Relaxed crystal structures

Na3OsO4(OH)2 (P21/m), relaxed in r2SCAN:
{"group": "P2_1/m", "cell": {"a": 5.72, "b": 9.211, "c": 5.908, "beta": 118.04}, "sites": [["Na", "2e", 0.0181, 0.25, 0.4801], ["Na", "4f", 0.4544, 0.0725, 0.2493], ["Os", "2e", 0.7823, 0.25, 0.8792], ["O", "2e", 0.1323, 0.25, 0.0172], ["O", "2e", 0.4634, 0.25, 0.6078], ["O", "4f", 0.1776, 0.5821, 0.3537], ["O", "4f", 0.2574, 0.6085, 0.9281], ["H", "4f", 0.0148, 0.5288, 0.2502]]}

Na2Cu(OH)4 (P21/c), relaxed in r2SCAN:
{"group": "P2_1/c", "cell": {"a": 3.878, "b": 6.945, "c": 7.761, "beta": 92.72}, "sites": [["Cu", "2a", 0, 0, 0], ["Na", "4e", 0.4273, 0.2928, 0.2392], ["O", "4e", 0.0663, 0.0043, 0.2504], ["O", "4e", 0.7616, 0.2441, 0.9853], ["H", "4e", 0.1482, -0.1622, 0.4303], ["H", "4e", 0.9527, 0.3966, 0.8173]]}

NaMnHO (I212121), relaxed in r2SCAN:
{"group": "I2_12_12_1", "cell": {"a": 5.171, "b": 5.294, "c": 7.6}, "sites": [["Mn", "4c", 0, 0.25, 0.1273], ["Na", "4c", 0, 0.25, 0.6208], ["O", "4a", 0.2001, 0, 0.25], ["H", "4b", 0.25, 0.4276, 0]]}

Na2MnH2O (Cmc21), relaxed in r2SCAN:
{"group": "Cmc2_1", "cell": {"a": 10.29, "b": 6.125, "c": 5.639}, "sites": [["Na", "8b", 0.1561, 0.3169, 0.03], ["Mn", "4a", 0, 0.1613, 0.5281], ["O", "4a", 0, 0.117, 0.8661], ["H", "8b", 0.1448, 0.3205, 0.4435]]}

NaMn2HO2 (Imm2), relaxed in r2SCAN:
{"group": "Imm2", "cell": {"a": 3.236, "b": 9.613, "c": 5.029}, "sites": [["Na", "2a", 0, 0, 0.965], ["Mn", "4d", 0, 0.3358, -0.026], ["O", "4d", 0, 0.1867, 0.695], ["H", "2b", 0, 0.5, 0.7811]]}

NaMn2HO2 (Cmc21), relaxed in r2SCAN:
{"group": "Cmc2_1", "cell": {"a": 9.682, "b": 5.962, "c": 5.485}, "sites": [["Na", "4a", 0, 0.1645, 0.48], ["Mn", "8b", 0.1642, 0.3603, -0.0143], ["O", "8b", 0.1908, 0.3417, 0.3444], ["H", "4a", 0, 0.2135, 0.9089]]}

Na2FeO2(OH) (Cc), relaxed in r2SCAN:
{"group": "Cc", "cell": {"a": 10.44, "b": 6.389, "c": 5.296, "beta": 99.8}, "sites": [["Fe", "4a", 0, 0.1455, 0.538], ["Na", "4a", 0.1773, 0.3323, 0.0713], ["Na", "4a", 0.8665, 0.3635, 0.9792], ["O", "4a", 0.0103, 0.1177, 0.8904], ["O", "4a", 0.1584, 0.3078, 0.5061], ["O", "4a", 0.8532, 0.2917, 0.4078], ["H", "4a", 0.2236, 0.2779, 0.6613]]}

NaMn2HO2 (Cc), relaxed in r2SCAN:
{"group": "Cc", "cell": {"a": 10.392, "b": 5.852, "c": 5.981, "beta": 122.55}, "sites": [["Na", "4a", 0, 0.0915, 0], ["Mn", "4a", 0.3444, 0.0589, 0.063], ["Mn", "4a", 0.6915, 0.1009, 0.1186], ["H", "4a", 0.1761, 0.1178, 0.4559], ["O", "4a", 0.4827, 0.0262, 0.4521], ["O", "4a", 0.8107, 0.0999, 0.5159]]}

NaMn2H3O (I-4m2), relaxed in r2SCAN:
{"group": "I-4m2", "cell": {"a": 3.588, "c": 11.843}, "sites": [["O", "2a", 0, 0, 0], ["Mn", "4f", 0, 0.5, 0.0808], ["H", "2c", 0, 0.5, 0.25], ["Na", "2d", 0, 0.5, 0.75], ["H", "4e", 0, 0, 0.3834]]}

Na2MnH2O (Cc), relaxed in r2SCAN:
{"group": "Cc", "cell": {"a": 11.283, "b": 6.029, "c": 6.034, "beta": 126.16}, "sites": [["Mn", "4a", 0, 0.0622, 0], ["Na", "4a", 0.3077, 0.0788, 0.8931], ["Na", "4a", 0.6552, 0.0675, 0.9103], ["O", "4a", 0.1254, 0.0604, 0.4064], ["H", "4a", 0.4835, 0.133, 0.424], ["H", "4a", 0.8236, 0.0523, 0.3557]]}

NaMnHO (Cc), relaxed in r2SCAN:
{"group": "Cc", "cell": {"a": 6.789, "b": 6.759, "c": 5.283, "beta": 127.71}, "sites": [["Mn", "4a", 0, -0.1258, 0.25], ["Na", "4a", 1.0139, 0.3781, 0.2269], ["O", "4a", 0.2887, 0.1526, 0.1923], ["H", "4a", 0.8567, 0.9064, 0.812]]}

NaMn4HO4 (I-4), relaxed in r2SCAN:
{"group": "I-4", "cell": {"a": 7.514, "c": 4.441}, "sites": [["Na", "2a", 0, 0, 0], ["H", "2c", 0, 0.5, 0.25], ["Mn", "8g", 0.4088, 0.1889, 1.025], ["O", "8g", 0.2106, 0.1212, 0.2915]]}

NaMn4HO4 (I-4), relaxed in HSE06:
{"group": "I-4", "cell": {"a": 7.541, "c": 4.684}, "sites": [["Na", "2a", 0, 0, 0], ["H", "2c", 0, 0.5, 0.25], ["Mn", "8g", 0.4037, 0.1997, 0.0112], ["O", "8g", 0.2172, 0.1147, 0.2805]]}

NaMn4HTe4 (I-4), relaxed in r2SCAN:
{"group": "I-4", "cell": {"a": 10.636, "c": 4.087}, "sites": [["Na", "2a", 0, 0, 0], ["H", "2c", 0, 0.5, 0.25], ["Mn", "8g", 0.413, 0.1803, 0.7534], ["Te", "8g", 0.247, 0.0886, 0.2565]]}

Na2MnH2O (Cc), relaxed in r2SCAN:
{"group": "Cc", "cell": {"a": 5.573, "b": 10.032, "c": 5.429, "beta": 103.96}, "sites": [["Mn", "4a", 0, 0.0672, 0], ["Na", "4a", 0.9489, 0.4138, 0.9691], ["Na", "4a", 0.9523, 0.7487, 0.9575], ["O", "4a", 0.172, -0.0771, 0.2246], ["H", "4a", 0.231, 0.4191, 0.6405], ["H", "4a", 0.1561, 0.779, 0.6614]]}

Na2MnH2O (Cc), relaxed in HSE06:
{"group": "Cc", "cell": {"a": 5.629, "b": 10.092, "c": 5.502, "beta": 104.34}, "sites": [["Mn", "4a", 0, 0.0692, 0], ["Na", "4a", 0.9424, 0.4152, 0.9721], ["Na", "4a", 0.9486, 0.7492, 0.9575], ["O", "4a", 0.1665, -0.0776, 0.2223], ["H", "4a", 0.2249, 0.4186, 0.6354], ["H", "4a", 0.1561, 0.775, 0.664]]}

Na2MnH2O (P21/c), relaxed in r2SCAN:
{"group": "P2_1/n", "cell": {"a": 5.67, "b": 9.936, "c": 5.397, "beta": 108.1}, "sites": [["Mn", "4e", 0.0164, 0.0543, 0.2749], ["Na", "4e", 0.006, 0.4109, 0.2251], ["Na", "4e", 0.0023, 0.7433, 0.2654], ["O", "4e", 0.2297, 0.9212, 0.5281], ["H", "4e", 0.1869, 0.2144, 0.4125], ["H", "4e", 0.8122, 0.9375, -0.0005]]}

Na2MnH2O (R3m), relaxed in r2SCAN:
{"group": "R3m", "cell": {"a": 3.231, "c": 24.68}, "sites": [["O", "3a", 0, 0, 0], ["Mn", "3a", 0, 0, 0.3686], ["H", "3a", 0, 0, 0.4395], ["Na", "3a", 0, 0, 0.8225], ["H", "3a", 0, 0, 0.2126], ["Na", "3a", 0, 0, 0.6025]]}
